Relaxed surfaces of Fe5Co3 (Im-3m)

Miller indices refer to the conventional cell with roughly a = 5.7 Å. A slab's termination, or an adsorbate's site, needn't be the most stable one. Unless it was free, the lattice is the bulk crystal's, which may come from another functional.

A (110) slab (9 Co and 15 Fe atoms, net moment 56.5 μB), relaxed in RPBE with the first 12 atoms held:
24
Lattice="4.9778 0 0 -1.6593 4.6931 0 0 0 24.3008" pbc="T T F"
Fe 2.489 0 5.839
Fe -0.83 2.347 5.839
Fe 1.659 2.347 5.803
Co 0 0 5.916
Fe 0.832 1.176 7.841
Co 3.313 1.177 7.848
Co 0.006 3.516 7.848
Fe 2.487 3.517 7.841
Fe 0 0 9.884
Fe 2.489 0 9.884
Fe -0.83 2.347 9.884
Co 1.659 2.347 9.884
Fe 0.829 1.173 11.918
Co 3.318 1.173 11.909
Co 0 3.52 11.909
Fe 2.489 3.52 11.918
Co 0 0 13.951
Fe 2.489 0 13.957
Fe -0.83 2.347 13.957
Fe 1.659 2.347 13.954
Co 3.319 1.173 15.884
Co 0 3.52 15.884
Fe 0.831 1.175 15.99
Fe 2.487 3.518 15.99

A (110) slab with H added as an adsorbate (27 Co, 45 Fe and 1 H atoms, net moment 169.7 μB), relaxed in RPBE with the first 36 atoms held:
73
Lattice="-6.637 4.6931 0 -1.6593 -9.3862 0 0 0 24.3008" pbc="T T F"
Fe -4.15 -5.869 5.81
Fe -7.465 -3.517 5.81
Fe -2.487 -3.517 5.81
Fe -5.809 -1.176 5.81
Fe -0.831 -1.176 5.81
Fe -4.146 1.176 5.81
Co -1.66 -5.866 5.914
Co -4.977 -3.52 5.914
Co -3.319 -1.173 5.914
Co -6.636 1.173 5.914
Co -1.659 1.173 5.914
Co -4.978 3.52 5.914
Fe -2.489 -7.04 7.841
Fe -5.807 -4.693 7.841
Co -3.319 -4.693 7.849
Fe -0.83 -4.693 7.841
Fe -6.637 -2.347 7.846
Fe -4.148 -2.347 7.841
Fe -1.659 -2.347 7.846
Co -4.978 0 7.849
Fe -2.489 0 7.841
Co 0 0 7.849
Fe -5.807 2.347 7.841
Fe -3.319 2.347 7.846
Fe -4.148 -5.866 9.884
Co -1.659 -5.866 9.884
Fe -7.467 -3.52 9.884
Co -4.978 -3.52 9.884
Fe -2.489 -3.52 9.884
Fe -5.807 -1.173 9.884
Co -3.319 -1.173 9.884
Fe -0.83 -1.173 9.884
Co -6.637 1.173 9.884
Fe -4.148 1.173 9.884
Co -1.659 1.173 9.884
Co -4.978 3.52 9.884
Fe -2.486 -7.041 11.913
Fe -5.805 -4.694 11.912
Fe -3.316 -4.694 11.918
Co -6.634 -2.348 11.914
Fe -4.145 -2.347 11.914
Co -1.657 -2.349 11.914
Fe -7.465 -0.003 11.914
Fe -4.976 -0.003 11.918
Fe -2.487 -0.002 11.913
Fe -5.806 2.345 11.912
Co -3.317 2.345 11.913
Fe -6.632 4.69 11.917
Co -1.657 1.172 13.943
Fe -4.148 -5.873 13.955
Co -1.652 -5.88 13.962
Fe -7.46 -3.52 13.956
Co -4.977 -3.518 13.953
Fe -2.481 -3.52 13.959
Fe -5.805 -1.18 13.959
Co -3.303 -1.176 13.962
Fe -0.827 -1.18 13.956
Co -6.639 1.172 13.953
Fe -4.142 1.175 13.955
Co -4.966 3.512 13.953
Co -3.314 -4.691 15.881
Co -4.979 -0.005 15.881
Co -6.601 4.668 15.879
Fe -2.487 -7.05 15.985
Fe -5.793 -4.702 15.959
Fe -6.633 -2.355 15.995
Fe -4.134 -2.343 15.963
Fe -1.65 -2.348 15.995
Fe -7.465 -0.015 15.963
Fe -2.478 0.002 15.985
Fe -5.794 2.336 15.959
Fe -3.301 2.334 15.999
H -2.108 1.49 16.993

A (110) slab with H added as an adsorbate (27 Co, 45 Fe and 1 H atoms, net moment 169.8 μB), relaxed in RPBE with the first 36 atoms held:
73
Lattice="-6.637 4.6931 0 -1.6593 -9.3862 0 0 0 24.3008" pbc="T T F"
Fe -2.489 -7.04 5.839
Fe -5.807 -4.693 5.839
Fe -0.83 -4.693 5.839
Fe -6.637 -2.347 5.803
Fe -4.148 -2.347 5.839
Fe -1.659 -2.347 5.803
Fe -2.489 0 5.839
Fe -5.807 2.347 5.839
Fe -3.319 2.347 5.803
Co -3.319 -4.693 5.916
Co -4.978 0 5.916
Co 0 0 5.916
Fe -4.15 -5.869 7.841
Co -1.654 -5.87 7.848
Fe -7.465 -3.517 7.841
Co -4.983 -3.516 7.848
Fe -2.487 -3.517 7.841
Fe -5.809 -1.176 7.841
Co -3.313 -1.177 7.848
Fe -0.832 -1.176 7.841
Co -6.643 1.177 7.848
Fe -4.146 1.176 7.841
Co -1.665 1.177 7.848
Co -4.972 3.516 7.848
Fe -2.489 -7.04 9.884
Fe -5.807 -4.693 9.884
Fe -3.319 -4.693 9.884
Fe -0.83 -4.693 9.884
Co -6.637 -2.347 9.884
Fe -4.148 -2.347 9.884
Co -1.659 -2.347 9.884
Fe -4.978 0 9.884
Fe -2.489 0 9.884
Fe 0 0 9.884
Fe -5.807 2.347 9.884
Co -3.319 2.347 9.884
Fe -4.147 -5.867 11.917
Co -1.657 -5.868 11.91
Fe -7.465 -3.52 11.919
Co -4.976 -3.521 11.909
Fe -2.487 -3.52 11.92
Fe -5.806 -1.175 11.92
Co -3.316 -1.175 11.91
Fe -0.829 -1.175 11.919
Co -6.636 1.172 11.909
Fe -4.147 1.172 11.917
Co -1.658 1.173 11.91
Co -4.973 3.517 11.909
Co -3.313 -4.695 13.95
Co -4.974 -0.005 13.95
Co -6.633 4.69 13.941
Fe -2.488 -7.04 13.956
Fe -5.804 -4.698 13.957
Fe -6.635 -2.355 13.965
Fe -4.144 -2.351 13.958
Fe -1.651 -2.346 13.965
Fe -7.461 -0.002 13.958
Fe -2.488 -0.001 13.956
Fe -5.802 2.345 13.957
Fe -3.31 2.341 13.958
Co -1.656 -5.861 15.881
Co -4.977 -3.529 15.88
Co -3.323 -1.179 15.881
Co -6.628 1.176 15.88
Co -1.647 1.165 15.914
Co -4.956 3.504 15.885
Fe -4.14 -5.876 15.987
Fe -7.458 -3.522 16.014
Fe -2.48 -3.516 15.995
Fe -5.808 -1.183 15.995
Fe -0.825 -1.18 16.014
Fe -4.136 1.168 15.987
H -0.539 0.381 16.97

A (110) slab with H added as an adsorbate (27 Co, 45 Fe and 1 H atoms, net moment 169.6 μB), relaxed in RPBE with the first 36 atoms held:
73
Lattice="-6.637 4.6931 0 -1.6593 -9.3862 0 0 0 24.3008" pbc="T T F"
Fe -4.15 -5.869 5.81
Fe -7.465 -3.517 5.81
Fe -2.487 -3.517 5.81
Fe -5.809 -1.176 5.81
Fe -0.831 -1.176 5.81
Fe -4.146 1.176 5.81
Co -1.66 -5.866 5.914
Co -4.977 -3.52 5.914
Co -3.319 -1.173 5.914
Co -6.636 1.173 5.914
Co -1.659 1.173 5.914
Co -4.978 3.52 5.914
Fe -2.489 -7.04 7.841
Fe -5.807 -4.693 7.841
Co -3.319 -4.693 7.849
Fe -0.83 -4.693 7.841
Fe -6.637 -2.347 7.846
Fe -4.148 -2.347 7.841
Fe -1.659 -2.347 7.846
Co -4.978 0 7.849
Fe -2.489 0 7.841
Co 0 0 7.849
Fe -5.807 2.347 7.841
Fe -3.319 2.347 7.846
Fe -4.148 -5.866 9.884
Co -1.659 -5.866 9.884
Fe -7.467 -3.52 9.884
Co -4.978 -3.52 9.884
Fe -2.489 -3.52 9.884
Fe -5.807 -1.173 9.884
Co -3.319 -1.173 9.884
Fe -0.83 -1.173 9.884
Co -6.637 1.173 9.884
Fe -4.148 1.173 9.884
Co -1.659 1.173 9.884
Co -4.978 3.52 9.884
Fe -2.49 -7.039 11.912
Fe -5.806 -4.695 11.912
Fe -3.32 -4.693 11.917
Fe -0.83 -4.692 11.911
Co -6.636 -2.345 11.912
Fe -4.148 -2.346 11.911
Co -1.659 -2.346 11.914
Fe -4.978 0 11.919
Fe -2.49 0 11.912
Fe -0.002 -0.002 11.918
Fe -5.807 2.346 11.912
Co -3.319 2.347 11.914
Co -1.655 -5.869 13.949
Fe -7.464 -3.518 13.938
Co -6.632 -5.868 13.953
Fe -4.149 -5.871 13.959
Co -4.983 -3.515 13.952
Fe -2.486 -3.515 13.957
Fe -5.811 -1.179 13.961
Co -3.313 -1.177 13.952
Fe -0.828 -1.172 13.966
Co -6.643 1.178 13.951
Fe -4.147 1.177 13.959
Co -1.665 1.178 13.951
Co -8.285 -4.686 15.902
Co -3.316 -4.692 15.882
Co -4.982 -0.004 15.885
Fe -2.492 -7.029 15.972
Fe -5.785 -4.698 15.964
Fe -0.83 -4.689 15.961
Fe -6.652 -2.348 15.998
Fe -4.15 -2.343 15.964
Fe -1.66 -2.346 15.989
Fe -2.498 0.001 15.956
Fe -5.81 2.348 15.96
Fe -3.321 2.344 15.996
H -7.902 -3.292 16.916

A (110) slab with N added as an adsorbate (27 Co, 45 Fe and 1 N atoms, net moment 168.2 μB), relaxed in RPBE with the first 36 atoms held:
73
Lattice="-6.637 4.6931 0 -1.6593 -9.3862 0 0 0 24.3008" pbc="T T F"
Fe -4.15 -5.869 5.81
Fe -7.465 -3.517 5.81
Fe -2.487 -3.517 5.81
Fe -5.809 -1.176 5.81
Fe -0.831 -1.176 5.81
Fe -4.146 1.176 5.81
Co -1.66 -5.866 5.914
Co -4.977 -3.52 5.914
Co -3.319 -1.173 5.914
Co -6.636 1.173 5.914
Co -1.659 1.173 5.914
Co -4.978 3.52 5.914
Fe -2.489 -7.04 7.841
Fe -5.807 -4.693 7.841
Co -3.319 -4.693 7.849
Fe -0.83 -4.693 7.841
Fe -6.637 -2.347 7.846
Fe -4.148 -2.347 7.841
Fe -1.659 -2.347 7.846
Co -4.978 0 7.849
Fe -2.489 0 7.841
Co 0 0 7.849
Fe -5.807 2.347 7.841
Fe -3.319 2.347 7.846
Fe -4.148 -5.866 9.884
Co -1.659 -5.866 9.884
Fe -7.467 -3.52 9.884
Co -4.978 -3.52 9.884
Fe -2.489 -3.52 9.884
Fe -5.807 -1.173 9.884
Co -3.319 -1.173 9.884
Fe -0.83 -1.173 9.884
Co -6.637 1.173 9.884
Fe -4.148 1.173 9.884
Co -1.659 1.173 9.884
Co -4.978 3.52 9.884
Fe -2.487 -7.042 11.91
Fe -5.808 -4.694 11.913
Fe -3.32 -4.693 11.915
Fe -0.831 -4.694 11.912
Co -6.636 -2.348 11.91
Fe -4.147 -2.345 11.912
Co -1.658 -2.347 11.91
Fe -4.978 0.001 11.915
Fe -2.486 -0.001 11.91
Fe -5.807 2.347 11.913
Co -3.319 2.347 11.915
Fe -6.635 4.692 11.914
Co -1.651 -5.869 13.941
Co -4.986 -3.517 13.949
Co -3.314 -1.181 13.941
Co -6.643 1.18 13.949
Co -1.661 1.174 13.936
Co -4.974 3.517 13.949
Fe -4.147 -5.872 13.956
Fe -7.468 -3.512 13.958
Fe -2.486 -3.514 13.954
Fe -5.812 -1.178 13.954
Fe -0.838 -1.175 13.958
Fe -4.142 1.174 13.956
Co -3.313 -4.678 15.864
Fe -4.145 -2.347 15.946
Fe -7.465 -0.002 15.946
Co -4.99 -0.01 15.864
Co -6.602 4.668 15.889
Fe -2.47 -7.001 16.004
Fe -5.802 -4.699 15.96
Fe -6.644 -2.343 15.984
Fe -1.664 -2.341 15.984
Fe -2.519 -0.031 16.004
Fe -5.8 2.344 15.96
Fe -3.345 2.365 16.009
N -2.074 1.466 16.931

A (110) slab with N added as an adsorbate (27 Co, 45 Fe and 1 N atoms, net moment 168.4 μB), relaxed in RPBE with the first 36 atoms held:
73
Lattice="-6.637 4.6931 0 -1.6593 -9.3862 0 0 0 24.3008" pbc="T T F"
Fe -4.15 -5.869 5.81
Fe -7.465 -3.517 5.81
Fe -2.487 -3.517 5.81
Fe -5.809 -1.176 5.81
Fe -0.831 -1.176 5.81
Fe -4.146 1.176 5.81
Co -1.66 -5.866 5.914
Co -4.977 -3.52 5.914
Co -3.319 -1.173 5.914
Co -6.636 1.173 5.914
Co -1.659 1.173 5.914
Co -4.978 3.52 5.914
Fe -2.489 -7.04 7.841
Fe -5.807 -4.693 7.841
Co -3.319 -4.693 7.849
Fe -0.83 -4.693 7.841
Fe -6.637 -2.347 7.846
Fe -4.148 -2.347 7.841
Fe -1.659 -2.347 7.846
Co -4.978 0 7.849
Fe -2.489 0 7.841
Co 0 0 7.849
Fe -5.807 2.347 7.841
Fe -3.319 2.347 7.846
Fe -4.148 -5.866 9.884
Co -1.659 -5.866 9.884
Fe -7.467 -3.52 9.884
Co -4.978 -3.52 9.884
Fe -2.489 -3.52 9.884
Fe -5.807 -1.173 9.884
Co -3.319 -1.173 9.884
Fe -0.83 -1.173 9.884
Co -6.637 1.173 9.884
Fe -4.148 1.173 9.884
Co -1.659 1.173 9.884
Co -4.978 3.52 9.884
Co -4.972 -7.038 11.913
Fe -2.486 -7.039 11.914
Fe -8.292 -4.69 11.914
Fe -5.802 -4.693 11.917
Fe -3.321 -4.691 11.926
Fe -0.83 -4.697 11.914
Co -6.63 -2.351 11.92
Fe -4.147 -2.352 11.917
Co -1.659 -2.353 11.913
Fe -4.979 -0.005 11.914
Fe -2.491 -0.008 11.902
Fe -5.8 2.351 11.902
Co -1.651 -5.872 13.929
Fe -0.826 -1.179 13.944
Co -6.623 1.194 13.924
Fe -4.142 1.172 13.944
Co -1.674 1.153 13.924
Co -6.619 -5.865 13.951
Fe -4.136 -5.874 13.981
Fe -7.464 -3.513 13.969
Co -4.973 -3.523 13.973
Fe -2.477 -3.529 13.981
Fe -5.813 -1.178 13.969
Co -3.314 -1.19 13.951
Co -4.943 -0.008 15.872
Co -6.618 4.663 15.872
Fe -2.592 -7.214 15.976
Co -3.218 -4.764 15.977
Fe -5.796 -4.663 15.97
Fe -4.173 -2.368 15.97
Fe -1.649 -2.314 15.975
Fe -2.493 -0.011 15.952
Fe -7.337 0.156 15.976
Fe -3.346 2.326 15.975
Fe -5.798 2.354 15.952
Fe -6.725 -2.284 16.062
N -1.673 -5.857 16.722

A (110) slab with N added as an adsorbate (27 Co, 45 Fe and 1 N atoms, net moment 168.3 μB), relaxed in RPBE with the first 36 atoms held:
73
Lattice="-6.637 4.6931 0 -1.6593 -9.3862 0 0 0 24.3008" pbc="T T F"
Fe -2.489 -7.04 5.839
Fe -5.807 -4.693 5.839
Fe -0.83 -4.693 5.839
Fe -6.637 -2.347 5.803
Fe -4.148 -2.347 5.839
Fe -1.659 -2.347 5.803
Fe -2.489 0 5.839
Fe -5.807 2.347 5.839
Fe -3.319 2.347 5.803
Co -3.319 -4.693 5.916
Co -4.978 0 5.916
Co 0 0 5.916
Fe -4.15 -5.869 7.841
Co -1.654 -5.87 7.848
Fe -7.465 -3.517 7.841
Co -4.983 -3.516 7.848
Fe -2.487 -3.517 7.841
Fe -5.809 -1.176 7.841
Co -3.313 -1.177 7.848
Fe -0.832 -1.176 7.841
Co -6.643 1.177 7.848
Fe -4.146 1.176 7.841
Co -1.665 1.177 7.848
Co -4.972 3.516 7.848
Fe -2.489 -7.04 9.884
Fe -5.807 -4.693 9.884
Fe -3.319 -4.693 9.884
Fe -0.83 -4.693 9.884
Co -6.637 -2.347 9.884
Fe -4.148 -2.347 9.884
Co -1.659 -2.347 9.884
Fe -4.978 0 9.884
Fe -2.489 0 9.884
Fe 0 0 9.884
Fe -5.807 2.347 9.884
Co -3.319 2.347 9.884
Co -6.635 -5.865 11.909
Fe -4.147 -5.865 11.92
Co -1.661 -5.865 11.908
Fe -7.468 -3.52 11.917
Co -4.977 -3.521 11.913
Fe -2.49 -3.521 11.92
Fe -5.808 -1.172 11.917
Co -3.319 -1.175 11.909
Fe -0.828 -1.172 11.916
Co -6.638 1.173 11.905
Fe -4.149 1.171 11.916
Co -1.66 1.174 11.905
Fe -6.64 -2.345 13.943
Co -4.976 0.004 13.942
Co -0.004 -0.003 13.942
Fe -2.486 -7.044 13.953
Fe -5.808 -4.694 13.963
Co -3.319 -4.693 13.956
Fe -4.148 -2.346 13.963
Fe -1.657 -2.347 13.952
Fe -7.462 -0.001 13.953
Fe -2.486 0.003 13.952
Fe -5.809 2.343 13.952
Fe -3.317 2.345 13.952
Co -3.305 -8.213 15.873
Co -1.696 -5.841 15.884
Co -4.943 -3.544 15.936
Co -3.306 -1.157 15.869
Co -6.632 1.161 15.873
Co -4.989 3.503 15.869
Fe -4.154 -5.881 15.986
Fe -7.484 -3.547 16.03
Fe -2.477 -3.51 15.986
Fe -0.831 -1.176 15.979
Fe -5.787 -1.148 16.03
Fe -4.146 1.175 15.979
N -6.199 -2.656 16.928

A (110) slab (27 Co and 45 Fe atoms, net moment 169.8 μB), relaxed in RPBE with the first 36 atoms held:
72
Lattice="-6.637 4.6931 0 -1.6593 -9.3862 0 0 0 24.3008" pbc="T T F"
Fe -4.15 -5.869 5.81
Fe -7.465 -3.517 5.81
Fe -2.487 -3.517 5.81
Fe -5.809 -1.176 5.81
Fe -0.831 -1.176 5.81
Fe -4.146 1.176 5.81
Co -1.66 -5.866 5.914
Co -4.977 -3.52 5.914
Co -3.319 -1.173 5.914
Co -6.636 1.173 5.914
Co -1.659 1.173 5.914
Co -4.978 3.52 5.914
Fe -2.489 -7.04 7.841
Fe -5.807 -4.693 7.841
Co -3.319 -4.693 7.849
Fe -0.83 -4.693 7.841
Fe -6.637 -2.347 7.846
Fe -4.148 -2.347 7.841
Fe -1.659 -2.347 7.846
Co -4.978 0 7.849
Fe -2.489 0 7.841
Co 0 0 7.849
Fe -5.807 2.347 7.841
Fe -3.319 2.347 7.846
Fe -4.148 -5.866 9.884
Co -1.659 -5.866 9.884
Fe -7.467 -3.52 9.884
Co -4.978 -3.52 9.884
Fe -2.489 -3.52 9.884
Fe -5.807 -1.173 9.884
Co -3.319 -1.173 9.884
Fe -0.83 -1.173 9.884
Co -6.637 1.173 9.884
Fe -4.148 1.173 9.884
Co -1.659 1.173 9.884
Co -4.978 3.52 9.884
Fe -2.489 -7.04 11.912
Fe -5.807 -4.693 11.912
Fe -3.318 -4.693 11.918
Fe -0.829 -4.693 11.912
Co -6.637 -2.347 11.914
Fe -4.148 -2.347 11.912
Co -1.659 -2.347 11.914
Fe -4.978 0 11.918
Fe -2.489 0 11.911
Fe 0 0 11.918
Fe -5.807 2.346 11.911
Co -3.318 2.347 11.914
Fe -4.15 -5.869 13.957
Co -1.653 -5.871 13.952
Fe -7.464 -3.517 13.957
Co -4.983 -3.516 13.951
Fe -2.487 -3.517 13.957
Fe -5.809 -1.176 13.957
Co -3.313 -1.178 13.951
Fe -0.831 -1.176 13.957
Co -6.643 1.177 13.951
Fe -4.146 1.176 13.957
Co -1.665 1.177 13.951
Co -4.972 3.516 13.951
Co -3.318 -4.693 15.884
Co -4.978 0 15.884
Co 0 0 15.884
Fe -2.489 -7.04 15.96
Fe -5.807 -4.693 15.959
Fe -0.829 -4.693 15.96
Fe -6.637 -2.347 15.997
Fe -4.148 -2.347 15.959
Fe -1.658 -2.347 15.996
Fe -2.489 0 15.96
Fe -5.807 2.346 15.96
Fe -3.318 2.346 15.996
